Relaxed surfaces of NiV2O6 (C2/m)

Miller indices refer to the conventional cell with roughly a = 9.2 Å, b = 3.5 Å, c = 6.5 Å, beta = 111.5°. A slab's termination, or an adsorbate's site, needn't be the most stable one. Unless it was free, the lattice is the bulk crystal's, which may come from another functional.

A (20-1) slab (6 Ni, 36 O and 12 V atoms), relaxed in r2SCAN+rVV10:
54
Lattice="3.4356 0 0 0 12.7914 0 0 0 29.0504" pbc="T T F"
O 0 1.098 7.331
O 1.718 7.494 7.331
V 0 0.988 8.895
V 1.718 7.384 8.895
O 1.718 1.585 9.313
O 1.718 5.691 9.3
O 0 7.98 9.314
O 0 12.087 9.301
Ni 0 4.985 10.24
Ni 1.718 11.381 10.24
O 0 1.864 10.958
O 1.718 3.943 10.99
O 1.718 8.26 10.958
O 0 10.339 10.99
V 1.718 2.293 11.351
V 0 8.689 11.351
O 0 6.242 11.675
O 1.718 12.638 11.675
O 1.718 2.196 13.031
O 0 8.591 13.031
V 0 6.068 13.343
V 1.718 12.464 13.344
O 0 0.138 13.734
O 0 4.429 13.674
O 1.718 6.534 13.734
O 1.718 10.825 13.674
Ni 1.718 3.458 14.525
Ni 0 9.853 14.525
O 1.718 0.382 15.316
O 0 6.778 15.316
O 0 2.487 15.377
O 1.718 8.882 15.377
V 0 0.847 15.707
V 1.718 7.243 15.707
O 1.718 4.72 16.019
O 0 11.116 16.019
O 0 0.673 17.375
O 1.718 7.069 17.375
V 1.718 4.623 17.699
V 0 11.018 17.699
O 1.718 2.973 18.06
O 0 5.051 18.093
O 0 9.368 18.061
O 1.718 11.447 18.093
Ni 0 1.931 18.81
Ni 1.718 8.326 18.81
O 1.718 1.224 19.75
O 1.718 5.331 19.737
O 0 7.62 19.75
O 0 11.727 19.737
V 0 5.927 20.155
V 1.718 12.323 20.155
O 0 5.818 21.72
O 1.718 12.213 21.72

A (20-1) slab (10 Ni, 60 O and 20 V atoms), relaxed in r2SCAN+rVV10 with the first 34 atoms held:
90
Lattice="3.4356 0 0 0 12.7914 0 0 0 37.7887" pbc="T T F"
O 1.718 0.382 15.329
O 0 6.778 15.329
O 0 2.484 15.389
O 1.718 8.879 15.389
V 0 0.846 15.736
V 1.718 7.241 15.736
O 1.718 4.742 16.018
O 0 11.137 16.018
O 0 0.705 17.401
O 1.718 7.101 17.401
V 1.718 4.601 17.684
V 0 10.997 17.684
O 1.718 2.963 18.03
O 0 9.359 18.03
O 0 5.065 18.091
O 1.718 11.46 18.091
Ni 0 1.989 18.894
Ni 1.718 8.385 18.894
O 1.718 5.309 19.698
O 0 11.704 19.698
O 1.718 1.015 19.758
O 0 7.411 19.758
V 0 5.772 20.105
V 1.718 12.168 20.105
O 0 3.273 20.387
O 1.718 9.668 20.387
O 0 5.632 21.77
O 1.718 12.027 21.77
V 0 3.132 22.053
V 1.718 9.528 22.053
O 0 1.494 22.4
O 1.718 7.89 22.4
O 1.718 3.596 22.46
O 0 9.992 22.46
O 0 1.095 7.339
O 1.718 7.49 7.339
V 0 0.984 8.903
V 1.718 7.38 8.903
O 1.718 1.58 9.321
O 1.718 5.687 9.309
O 0 7.976 9.321
O 0 12.083 9.309
Ni 0 4.984 10.25
Ni 1.718 11.379 10.25
O 0 1.863 10.963
O 1.718 3.94 11.001
O 1.718 8.259 10.963
O 0 10.335 11.001
V 1.718 2.289 11.359
V 0 8.685 11.359
O 0 6.241 11.684
O 1.718 12.637 11.684
O 1.718 2.19 13.039
O 0 8.585 13.039
V 0 6.071 13.353
V 1.718 12.467 13.353
O 0 0.136 13.744
O 0 4.429 13.685
O 1.718 6.531 13.744
O 1.718 10.825 13.685
Ni 1.718 3.454 14.527
Ni 0 9.85 14.527
Ni 1.718 0.523 23.261
Ni 0 6.919 23.261
O 0 3.842 24.045
O 1.718 10.238 24.045
O 1.718 5.944 24.103
O 0 12.34 24.103
V 1.718 4.302 24.436
V 0 10.698 24.436
O 1.718 1.788 24.75
O 0 8.184 24.75
O 1.718 4.132 26.105
O 0 10.528 26.105
V 1.718 1.688 26.43
V 0 8.084 26.43
O 1.718 0.038 26.788
O 0 2.114 26.825
O 0 6.434 26.788
O 1.718 8.51 26.825
Ni 1.718 5.39 27.539
Ni 0 11.785 27.539
O 1.718 2.398 28.468
O 0 4.687 28.48
O 0 8.793 28.468
O 1.718 11.082 28.48
V 0 2.993 28.885
V 1.718 9.389 28.885
O 0 2.883 30.45
O 1.718 9.279 30.45
